Relaxed structures: PtSe2 on HfNCl

In the stack, the two sheets are strained by up to about 3% to share a cell.

The stack (Cl14Hf14N14Pt7Se14), relaxed in r2SCAN+rVV10:
63
Lattice="9.5962 0 0 -4.7981 8.3105 0 0 0 26.3306" pbc="T T F"
Cl 2.056 0.396 7.041
Cl 8.225 1.583 7.041
Cl 4.798 2.77 7.041
Cl 1.372 3.957 7.041
Cl -2.057 5.144 7.041
Cl 4.113 6.332 7.041
Cl 0.686 7.52 7.041
Hf 0 0 8.826
Hf 6.169 1.187 8.825
Hf 2.741 2.374 8.825
Hf -0.685 3.562 8.825
Hf 5.483 4.749 8.825
Hf 2.056 5.936 8.825
Hf -1.371 7.123 8.825
N 4.113 0.791 9.253
N 0.685 1.979 9.254
N 6.855 3.166 9.253
N 3.427 4.353 9.253
N 0 5.541 9.254
N -3.427 6.728 9.254
N 2.742 7.914 9.254
N 0 0 10.959
N 6.169 1.187 10.957
N 2.74 2.374 10.958
N -0.685 3.563 10.958
N 5.483 4.749 10.958
N 2.056 5.935 10.958
N -1.37 7.123 10.959
Hf 4.113 0.792 11.385
Hf 0.685 1.979 11.387
Hf 6.855 3.166 11.385
Hf 3.427 4.353 11.386
Hf 0 5.54 11.388
Hf -3.427 6.727 11.388
Hf 2.742 7.914 11.387
Cl 2.057 0.39 13.172
Cl 8.228 1.59 13.167
Cl 4.794 2.767 13.155
Cl 1.369 3.954 13.177
Cl -2.061 5.148 13.174
Cl 4.111 6.332 13.175
Cl 0.695 7.52 13.169
Se 7.847 0.561 16.642
Se 1.679 1.759 16.639
Se -1.057 4.126 16.64
Se 2.365 5.316 16.638
Se 5.797 6.501 16.637
Se -0.381 7.688 16.643
Se 5.112 2.942 16.652
Pt 0.31 0.17 18.001
Pt 3.735 1.358 18.005
Pt 7.166 2.544 18.005
Pt 0.996 3.733 18.003
Pt 4.423 4.921 18.004
Pt -1.747 6.105 18.004
Pt 1.679 7.292 18.003
Se 5.793 0.961 19.366
Se -0.373 2.148 19.366
Se 3.052 3.338 19.367
Se 6.479 4.522 19.367
Se 0.31 5.71 19.368
Se 3.736 6.899 19.365
Se -2.433 8.084 19.365
